Relaxed structures from a DFT study of the reaction Al (second layer) + Si (top layer) → Al (top layer) + Si (second layer) (direct exchange between the top two layers; the two bonded atoms swap places directly, with no adatom or vacancy to help) on clean Si(001)-2×1, strained by +3.0% in its plane

They can include metastable forms and reference structures, such as a clean host or a free molecule. Learned potentials proposed many of the starting structures, and made any amorphous part.

A slab (AlH32Si111, net moment 1 μB), relaxed in r2SCAN+rVV10 with the first 64 atoms held:
144
Lattice="15.836 0 0 0 15.836 0 0 0 22.5" pbc="T T F"
H 1.98 0.826 6
H 5.939 0.826 6
H 9.898 0.826 6
H 13.857 0.826 6
H 1.98 3.134 6
H 5.939 3.134 6
H 9.898 3.134 6
H 13.857 3.134 6
H 1.98 4.785 6
H 5.939 4.785 6
H 9.898 4.785 6
H 13.857 4.785 6
H 1.98 7.093 6
H 5.939 7.093 6
H 9.898 7.093 6
H 13.857 7.093 6
H 1.98 8.743 6
H 5.939 8.743 6
H 9.898 8.743 6
H 13.857 8.743 6
H 1.98 11.052 6
H 5.939 11.052 6
H 9.898 11.052 6
H 13.857 11.052 6
H 1.98 12.703 6
H 5.939 12.703 6
H 9.898 12.703 6
H 13.857 12.703 6
H 1.98 15.011 6
H 5.939 15.011 6
H 9.898 15.011 6
H 13.857 15.011 6
Si 1.98 1.98 6.943
Si 5.939 1.98 6.943
Si 9.898 1.98 6.943
Si 13.857 1.98 6.943
Si 1.98 5.939 6.943
Si 5.939 5.939 6.943
Si 9.898 5.939 6.943
Si 13.857 5.939 6.943
Si 1.98 9.898 6.943
Si 5.939 9.898 6.943
Si 9.898 9.898 6.943
Si 13.857 9.898 6.943
Si 1.98 13.857 6.943
Si 5.939 13.857 6.943
Si 9.898 13.857 6.943
Si 13.857 13.857 6.943
Si 0 1.98 8.273
Si 3.959 1.98 8.273
Si 7.918 1.98 8.273
Si 11.877 1.98 8.273
Si 0 5.939 8.273
Si 3.959 5.939 8.273
Si 7.918 5.939 8.273
Si 11.877 5.939 8.273
Si 0 9.898 8.273
Si 3.959 9.898 8.273
Si 7.918 9.898 8.273
Si 11.877 9.898 8.273
Si 0 13.857 8.273
Si 3.959 13.857 8.273
Si 7.918 13.857 8.273
Si 11.877 13.857 8.273
Si 7.9 0.003 9.598
Si 11.925 0.002 9.595
Si 3.963 3.95 9.593
Si 7.854 3.971 9.615
Si 11.863 3.975 9.628
Si 15.776 3.955 9.588
Si 4.005 7.919 9.599
Si 7.9 7.909 9.606
Si 11.932 7.914 9.588
Si 15.823 7.919 9.602
Si 3.986 11.875 9.598
Si 7.88 11.875 9.598
Si 11.908 11.881 9.592
Si 15.804 11.879 9.593
Si 4.008 15.832 9.604
Si 15.825 15.833 9.604
Si 9.918 0.032 10.826
Si 1.94 3.946 10.815
Si 2 7.914 10.844
Si 9.936 7.933 10.819
Si 1.972 11.872 10.832
Si 9.896 11.903 10.821
Si 2.005 15.831 10.849
Si 9.836 4.049 10.898
Si 5.964 0.003 11.028
Si 13.878 0.006 11.015
Si 5.887 3.948 11.024
Si 13.834 3.948 11.018
Si 5.948 7.877 11.024
Si 13.877 7.898 11.017
Si 5.931 11.86 11.023
Si 13.856 11.885 11.007
Si 1.973 1.982 12.119
Si 9.889 2.017 12.111
Si 1.94 5.919 12.099
Si 2.011 9.907 12.128
Si 9.939 9.918 12.072
Si 2.004 13.835 12.127
Si 9.927 13.88 12.112
Si 9.91 6.071 12.25
Si 5.944 1.974 12.424
Si 13.865 1.975 12.404
Si 5.856 5.902 12.415
Si 13.9 5.913 12.408
Si 5.951 9.862 12.384
Si 13.881 9.893 12.36
Si 5.939 13.847 12.39
Si 13.847 13.865 12.389
Si 8.074 9.826 13.539
Si 3.837 1.886 13.624
Si 11.761 1.895 13.593
Si 8.061 1.993 13.639
Si 0.119 2.081 13.627
Si 0.128 5.807 13.63
Si 3.778 6.003 13.584
Si 3.873 9.795 13.616
Si 0.107 9.904 13.59
Si 11.81 9.881 13.562
Si 0.098 13.842 13.591
Si 8.028 13.759 13.599
Si 3.862 13.935 13.617
Si 11.764 13.946 13.61
Si 11.853 5.937 13.652
Al 7.862 5.647 13.854
Si 1.028 0.029 14.314
Si 2.922 3.94 14.318
Si 1.021 7.872 14.305
Si 8.973 15.776 14.297
Si 10.857 3.918 14.386
Si 8.839 7.759 14.418
Si 3.195 11.864 14.479
Si 8.809 11.789 14.622
Si 11.115 11.886 14.574
Si 11.153 7.92 14.695
Si 0.837 11.873 14.678
Si 11.191 0.005 14.945
Si 3.244 7.895 14.943
Si 0.702 3.941 15.015
Si 3.254 15.829 14.965
Si 8.683 3.743 15.125

A slab (AlH32Si111, net moment 1 μB), relaxed in r2SCAN+rVV10 with the first 64 atoms held:
144
Lattice="15.836 0 0 0 15.836 0 0 0 22.5" pbc="T T F"
H 1.98 0.826 6
H 5.939 0.826 6
H 9.898 0.826 6
H 13.857 0.826 6
H 1.98 3.134 6
H 5.939 3.134 6
H 9.898 3.134 6
H 13.857 3.134 6
H 1.98 4.785 6
H 5.939 4.785 6
H 9.898 4.785 6
H 13.857 4.785 6
H 1.98 7.093 6
H 5.939 7.093 6
H 9.898 7.093 6
H 13.857 7.093 6
H 1.98 8.743 6
H 5.939 8.743 6
H 9.898 8.743 6
H 13.857 8.743 6
H 1.98 11.052 6
H 5.939 11.052 6
H 9.898 11.052 6
H 13.857 11.052 6
H 1.98 12.703 6
H 5.939 12.703 6
H 9.898 12.703 6
H 13.857 12.703 6
H 1.98 15.011 6
H 5.939 15.011 6
H 9.898 15.011 6
H 13.857 15.011 6
Si 1.98 1.98 6.943
Si 5.939 1.98 6.943
Si 9.898 1.98 6.943
Si 13.857 1.98 6.943
Si 1.98 5.939 6.943
Si 5.939 5.939 6.943
Si 9.898 5.939 6.943
Si 13.857 5.939 6.943
Si 1.98 9.898 6.943
Si 5.939 9.898 6.943
Si 9.898 9.898 6.943
Si 13.857 9.898 6.943
Si 1.98 13.857 6.943
Si 5.939 13.857 6.943
Si 9.898 13.857 6.943
Si 13.857 13.857 6.943
Si 0 1.98 8.273
Si 3.959 1.98 8.273
Si 7.918 1.98 8.273
Si 11.877 1.98 8.273
Si 0 5.939 8.273
Si 3.959 5.939 8.273
Si 7.918 5.939 8.273
Si 11.877 5.939 8.273
Si 0 9.898 8.273
Si 3.959 9.898 8.273
Si 7.918 9.898 8.273
Si 11.877 9.898 8.273
Si 0 13.857 8.273
Si 3.959 13.857 8.273
Si 7.918 13.857 8.273
Si 11.877 13.857 8.273
Si 3.979 0.005 9.604
Si 7.882 0 9.596
Si 15.802 0.002 9.597
Si 4.003 3.961 9.594
Si 7.9 3.967 9.607
Si 11.933 3.96 9.59
Si 15.817 3.96 9.597
Si 3.962 7.925 9.598
Si 7.859 7.909 9.611
Si 11.864 7.904 9.624
Si 15.784 7.918 9.595
Si 4.013 11.877 9.598
Si 7.9 11.876 9.601
Si 11.929 11.877 9.598
Si 15.824 11.878 9.599
Si 11.908 15.832 9.591
Si 1.966 0.006 10.85
Si 9.935 3.944 10.82
Si 1.995 3.964 10.828
Si 1.946 7.927 10.842
Si 9.92 11.849 10.83
Si 2.009 11.879 10.829
Si 9.897 15.81 10.822
Si 9.84 7.834 10.895
Si 5.931 0.007 11.016
Si 5.943 3.996 11.021
Si 13.878 3.968 11.023
Si 5.894 7.939 11.016
Si 13.832 7.933 11.012
Si 5.961 11.878 11.031
Si 13.883 11.881 11.021
Si 13.851 15.823 11.008
Si 1.977 2.004 12.129
Si 9.939 1.959 12.073
Si 1.93 5.93 12.115
Si 1.98 9.908 12.121
Si 9.89 9.862 12.111
Si 9.928 13.835 12.118
Si 1.988 13.854 12.116
Si 9.906 5.812 12.242
Si 5.961 2.001 12.372
Si 13.891 1.969 12.37
Si 5.885 5.983 12.396
Si 13.882 5.965 12.393
Si 5.943 9.906 12.428
Si 13.865 9.906 12.399
Si 5.923 13.868 12.4
Si 13.873 13.855 12.406
Si 8.074 2.04 13.542
Si 0.113 1.884 13.611
Si 3.883 2.002 13.598
Si 11.813 1.987 13.559
Si 11.844 5.94 13.648
Si 3.816 5.953 13.562
Si 0.098 6.054 13.619
Si 0.117 9.819 13.619
Si 8.062 9.881 13.639
Si 3.837 10.012 13.631
Si 11.763 9.98 13.59
Si 3.837 13.756 13.625
Si 11.776 13.772 13.608
Si 0.13 13.948 13.615
Si 8.021 13.953 13.599
Al 7.879 6.234 13.851
Si 2.909 7.97 14.317
Si 1.007 11.882 14.311
Si 8.969 11.936 14.294
Si 2.944 15.814 14.308
Si 0.787 3.968 14.413
Si 8.828 4.108 14.421
Si 10.853 7.961 14.383
Si 8.803 0.079 14.632
Si 11.109 15.823 14.572
Si 3.129 3.979 14.662
Si 11.144 3.95 14.679
Si 11.187 11.875 14.93
Si 0.717 0 14.972
Si 0.685 7.937 14.989
Si 3.232 11.884 14.991
Si 8.681 8.137 15.133

A slab (AlH32Si111, net moment 1 μB), relaxed in r2SCAN+rVV10 with the first 64 atoms held:
144
Lattice="15.836 0 0 0 15.836 0 0 0 22.5" pbc="T T F"
H 1.98 0.826 6
H 5.939 0.826 6
H 9.898 0.826 6
H 13.857 0.826 6
H 1.98 3.134 6
H 5.939 3.134 6
H 9.898 3.134 6
H 13.857 3.134 6
H 1.98 4.785 6
H 5.939 4.785 6
H 9.898 4.785 6
H 13.857 4.785 6
H 1.98 7.093 6
H 5.939 7.093 6
H 9.898 7.093 6
H 13.857 7.093 6
H 1.98 8.743 6
H 5.939 8.743 6
H 9.898 8.743 6
H 13.857 8.743 6
H 1.98 11.052 6
H 5.939 11.052 6
H 9.898 11.052 6
H 13.857 11.052 6
H 1.98 12.703 6
H 5.939 12.703 6
H 9.898 12.703 6
H 13.857 12.703 6
H 1.98 15.011 6
H 5.939 15.011 6
H 9.898 15.011 6
H 13.857 15.011 6
Si 1.98 1.98 6.943
Si 5.939 1.98 6.943
Si 9.898 1.98 6.943
Si 13.857 1.98 6.943
Si 1.98 5.939 6.943
Si 5.939 5.939 6.943
Si 9.898 5.939 6.943
Si 13.857 5.939 6.943
Si 1.98 9.898 6.943
Si 5.939 9.898 6.943
Si 9.898 9.898 6.943
Si 13.857 9.898 6.943
Si 1.98 13.857 6.943
Si 5.939 13.857 6.943
Si 9.898 13.857 6.943
Si 13.857 13.857 6.943
Si 0 1.98 8.273
Si 3.959 1.98 8.273
Si 7.918 1.98 8.273
Si 11.877 1.98 8.273
Si 0 5.939 8.273
Si 3.959 5.939 8.273
Si 7.918 5.939 8.273
Si 11.877 5.939 8.273
Si 0 9.898 8.273
Si 3.959 9.898 8.273
Si 7.918 9.898 8.273
Si 11.877 9.898 8.273
Si 0 13.857 8.273
Si 3.959 13.857 8.273
Si 7.918 13.857 8.273
Si 11.877 13.857 8.273
Si 4.006 0.002 9.597
Si 7.901 0.003 9.596
Si 11.931 0.002 9.592
Si 15.822 0.002 9.6
Si 3.97 3.955 9.597
Si 7.865 3.963 9.601
Si 11.888 3.961 9.607
Si 15.783 3.956 9.588
Si 4.011 7.917 9.604
Si 7.903 7.915 9.607
Si 11.917 7.916 9.609
Si 15.821 7.916 9.599
Si 3.974 11.881 9.594
Si 7.879 11.872 9.609
Si 11.892 11.874 9.606
Si 15.797 11.881 9.595
Si 2.003 0.011 10.837
Si 9.925 0.003 10.815
Si 1.946 3.957 10.818
Si 9.867 3.978 10.845
Si 2.002 7.908 10.836
Si 1.965 11.88 10.836
Si 9.912 7.909 10.859
Si 9.885 11.848 10.863
Si 5.957 0.013 11.017
Si 13.88 0.012 11.02
Si 13.842 3.949 11.013
Si 5.907 3.954 11.018
Si 5.963 7.907 11.034
Si 13.878 7.906 11.02
Si 5.912 11.884 11.015
Si 13.849 11.887 11.013
Si 1.976 1.99 12.113
Si 9.903 1.978 12.103
Si 1.974 5.926 12.108
Si 1.999 9.9 12.114
Si 2 13.858 12.117
Si 9.929 13.859 12.103
Si 9.858 5.943 12.168
Si 9.89 9.873 12.18
Si 5.94 1.983 12.41
Si 13.866 1.984 12.412
Si 5.935 5.91 12.411
Si 13.884 5.916 12.394
Si 5.922 9.91 12.388
Si 13.868 9.902 12.375
Si 5.928 13.874 12.39
Si 13.845 13.872 12.394
Si 3.839 1.903 13.619
Si 11.762 1.894 13.609
Si 0.125 2.102 13.634
Si 8.045 2.066 13.617
Si 0.129 5.805 13.63
Si 3.835 6.007 13.607
Si 11.81 5.987 13.617
Si 3.843 9.798 13.61
Si 0.112 9.912 13.582
Si 11.817 9.851 13.628
Si 7.968 9.964 13.639
Si 0.106 13.851 13.583
Si 8.031 13.868 13.576
Si 3.846 13.966 13.618
Si 11.758 13.957 13.611
Si 7.988 5.789 13.67
Si 8.97 0.041 14.319
Si 1.036 0.052 14.31
Si 2.932 3.956 14.322
Si 10.855 3.951 14.325
Si 1.023 7.864 14.302
Si 3.151 11.881 14.443
Al 8.811 7.884 14.547
Si 0.861 11.882 14.636
Si 8.793 11.917 14.616
Si 11.099 11.895 14.559
Si 3.242 7.899 14.938
Si 11.259 7.914 14.854
Si 3.255 0.018 14.965
Si 11.192 0.013 14.967
Si 8.632 3.915 14.988
Si 0.706 3.955 15.038

A slab (AlH32Si111, net moment 1 μB), relaxed in r2SCAN+rVV10 with the first 64 atoms held:
144
Lattice="15.836 0 0 0 15.836 0 0 0 22.5" pbc="T T F"
H 1.98 0.826 6
H 5.939 0.826 6
H 9.898 0.826 6
H 13.857 0.826 6
H 1.98 3.134 6
H 5.939 3.134 6
H 9.898 3.134 6
H 13.857 3.134 6
H 1.98 4.785 6
H 5.939 4.785 6
H 9.898 4.785 6
H 13.857 4.785 6
H 1.98 7.093 6
H 5.939 7.093 6
H 9.898 7.093 6
H 13.857 7.093 6
H 1.98 8.743 6
H 5.939 8.743 6
H 9.898 8.743 6
H 13.857 8.743 6
H 1.98 11.052 6
H 5.939 11.052 6
H 9.898 11.052 6
H 13.857 11.052 6
H 1.98 12.703 6
H 5.939 12.703 6
H 9.898 12.703 6
H 13.857 12.703 6
H 1.98 15.011 6
H 5.939 15.011 6
H 9.898 15.011 6
H 13.857 15.011 6
Si 1.98 1.98 6.943
Si 5.939 1.98 6.943
Si 9.898 1.98 6.943
Si 13.857 1.98 6.943
Si 1.98 5.939 6.943
Si 5.939 5.939 6.943
Si 9.898 5.939 6.943
Si 13.857 5.939 6.943
Si 1.98 9.898 6.943
Si 5.939 9.898 6.943
Si 9.898 9.898 6.943
Si 13.857 9.898 6.943
Si 1.98 13.857 6.943
Si 5.939 13.857 6.943
Si 9.898 13.857 6.943
Si 13.857 13.857 6.943
Si 0 1.98 8.273
Si 3.959 1.98 8.273
Si 7.918 1.98 8.273
Si 11.877 1.98 8.273
Si 0 5.939 8.273
Si 3.959 5.939 8.273
Si 7.918 5.939 8.273
Si 11.877 5.939 8.273
Si 0 9.898 8.273
Si 3.959 9.898 8.273
Si 7.918 9.898 8.273
Si 11.877 9.898 8.273
Si 0 13.857 8.273
Si 3.959 13.857 8.273
Si 7.918 13.857 8.273
Si 11.877 13.857 8.273
Si 7.906 0.005 9.604
Si 11.915 0.006 9.608
Si 15.82 -0.001 9.595
Si 3.978 3.959 9.605
Si 7.876 3.96 9.605
Si 11.891 3.959 9.61
Si 15.781 3.959 9.591
Si 3.997 7.923 9.588
Si 7.906 7.913 9.604
Si 11.916 7.911 9.607
Si 15.82 7.919 9.595
Si 3.978 11.877 9.601
Si 7.874 11.877 9.599
Si 11.899 11.877 9.598
Si 15.795 11.877 9.6
Si 3.997 15.831 9.588
Si 1.998 0.006 10.832
Si 1.948 3.959 10.819
Si 1.998 7.911 10.832
Si 1.964 11.877 10.838
Si 9.883 11.876 10.828
Si 9.913 0.025 10.867
Si 9.875 3.958 10.859
Si 9.913 7.892 10.866
Si 13.882 0.007 11.013
Si 5.926 3.959 11.029
Si 13.844 3.959 11.026
Si 5.945 7.925 10.996
Si 13.882 7.911 11.012
Si 5.923 11.877 11.027
Si 13.845 11.876 11.023
Si 5.945 15.829 10.996
Si 1.975 1.986 12.106
Si 1.975 5.932 12.105
Si 2.001 9.897 12.117
Si 9.931 9.9 12.113
Si 2.001 13.856 12.116
Si 9.93 13.852 12.111
Si 9.918 2.004 12.18
Si 9.918 5.913 12.177
Si 5.91 1.953 12.378
Si 13.878 1.973 12.4
Si 13.878 5.946 12.399
Si 5.909 5.966 12.379
Si 5.931 9.886 12.395
Si 13.849 9.887 12.389
Si 5.932 13.868 12.395
Si 13.848 13.866 12.389
Si 3.831 1.892 13.608
Si 7.954 1.93 13.641
Si 11.812 1.945 13.635
Si 0.127 2.096 13.622
Si 0.128 5.822 13.623
Si 3.83 6.027 13.609
Si 7.954 5.992 13.64
Si 11.812 5.974 13.633
Si 3.846 9.791 13.617
Si 11.768 9.809 13.612
Si 0.108 9.906 13.585
Si 8.033 9.943 13.591
Si 0.107 13.846 13.584
Si 8.034 13.813 13.59
Si 11.767 13.943 13.611
Si 3.847 13.961 13.616
Si 1.037 0.048 14.309
Si 2.949 3.959 14.306
Si 1.04 7.869 14.309
Si 9.021 7.947 14.277
Si 9.02 15.81 14.276
Si 3.156 11.877 14.446
Al 8.943 3.962 14.504
Si 11.109 11.876 14.532
Si 0.865 11.877 14.634
Si 8.808 11.878 14.662
Si 11.356 3.959 14.766
Si 11.228 0.016 14.94
Si 11.229 7.901 14.943
Si 3.257 0.014 14.965
Si 0.723 3.959 15.004
Si 3.259 7.904 14.97

A slab (AlH32Si111, net moment 1 μB), relaxed in r2SCAN+rVV10 with the first 64 atoms held:
144
Lattice="15.836 0 0 0 15.836 0 0 0 22.5" pbc="T T F"
H 1.98 0.826 6
H 5.939 0.826 6
H 9.898 0.826 6
H 13.857 0.826 6
H 1.98 3.134 6
H 5.939 3.134 6
H 9.898 3.134 6
H 13.857 3.134 6
H 1.98 4.785 6
H 5.939 4.785 6
H 9.898 4.785 6
H 13.857 4.785 6
H 1.98 7.093 6
H 5.939 7.093 6
H 9.898 7.093 6
H 13.857 7.093 6
H 1.98 8.743 6
H 5.939 8.743 6
H 9.898 8.743 6
H 13.857 8.743 6
H 1.98 11.052 6
H 5.939 11.052 6
H 9.898 11.052 6
H 13.857 11.052 6
H 1.98 12.703 6
H 5.939 12.703 6
H 9.898 12.703 6
H 13.857 12.703 6
H 1.98 15.011 6
H 5.939 15.011 6
H 9.898 15.011 6
H 13.857 15.011 6
Si 1.98 1.98 6.943
Si 5.939 1.98 6.943
Si 9.898 1.98 6.943
Si 13.857 1.98 6.943
Si 1.98 5.939 6.943
Si 5.939 5.939 6.943
Si 9.898 5.939 6.943
Si 13.857 5.939 6.943
Si 1.98 9.898 6.943
Si 5.939 9.898 6.943
Si 9.898 9.898 6.943
Si 13.857 9.898 6.943
Si 1.98 13.857 6.943
Si 5.939 13.857 6.943
Si 9.898 13.857 6.943
Si 13.857 13.857 6.943
Si 0 1.98 8.273
Si 3.959 1.98 8.273
Si 7.918 1.98 8.273
Si 11.877 1.98 8.273
Si 0 5.939 8.273
Si 3.959 5.939 8.273
Si 7.918 5.939 8.273
Si 11.877 5.939 8.273
Si 0 9.898 8.273
Si 3.959 9.898 8.273
Si 7.918 9.898 8.273
Si 11.877 9.898 8.273
Si 0 13.857 8.273
Si 3.959 13.857 8.273
Si 7.918 13.857 8.273
Si 11.877 13.857 8.273
Si 4.011 0 9.601
Si 7.901 0.002 9.599
Si 11.927 0.002 9.597
Si 15.824 0.001 9.6
Si 3.963 3.949 9.594
Si 7.855 3.971 9.615
Si 11.862 3.974 9.628
Si 15.772 3.955 9.586
Si 4.006 7.916 9.596
Si 7.9 7.909 9.608
Si 11.933 7.915 9.59
Si 15.822 7.915 9.598
Si 3.984 11.875 9.599
Si 7.878 11.875 9.601
Si 11.908 11.88 9.593
Si 15.807 11.879 9.594
Si 2.006 0.006 10.838
Si 9.919 0.031 10.829
Si 1.936 3.946 10.813
Si 1.999 7.903 10.834
Si 9.936 7.932 10.821
Si 1.974 11.872 10.838
Si 9.896 11.902 10.823
Si 9.836 4.048 10.898
Si 5.963 0.002 11.029
Si 13.881 0.006 11.018
Si 5.888 3.948 11.024
Si 13.832 3.949 11.019
Si 5.947 7.878 11.025
Si 13.881 7.898 11.02
Si 5.926 11.86 11.028
Si 13.859 11.884 11.008
Si 1.975 1.984 12.117
Si 9.891 2.017 12.111
Si 1.938 5.917 12.095
Si 2.012 9.891 12.117
Si 9.939 9.918 12.074
Si 2.007 13.851 12.114
Si 9.927 13.879 12.115
Si 9.908 6.069 12.25
Si 5.948 1.976 12.425
Si 13.866 1.977 12.407
Si 5.858 5.901 12.416
Si 13.901 5.912 12.412
Si 5.945 9.86 12.391
Si 13.887 9.895 12.365
Si 5.932 13.85 12.397
Si 13.854 13.863 12.393
Si 8.072 9.829 13.54
Si 3.84 1.892 13.627
Si 11.762 1.896 13.594
Si 8.064 1.996 13.64
Si 0.12 2.093 13.636
Si 0.128 5.797 13.638
Si 3.777 5.995 13.582
Si 3.86 9.78 13.62
Si 0.123 9.907 13.585
Si 11.813 9.881 13.563
Si 0.115 13.842 13.583
Si 8.025 13.759 13.601
Si 11.768 13.944 13.611
Si 3.848 13.952 13.62
Si 11.851 5.937 13.653
Al 7.862 5.648 13.857
Si 1.04 0.045 14.309
Si 2.914 3.938 14.323
Si 1.029 7.858 14.304
Si 8.975 15.777 14.294
Si 10.857 3.918 14.388
Si 8.838 7.763 14.419
Si 3.164 11.865 14.451
Si 8.806 11.791 14.628
Si 0.871 11.875 14.64
Si 11.113 11.886 14.571
Si 11.152 7.921 14.696
Si 11.192 0.004 14.944
Si 3.245 7.88 14.943
Si 3.258 0.006 14.971
Si 0.692 3.941 15.046
Si 8.682 3.744 15.129
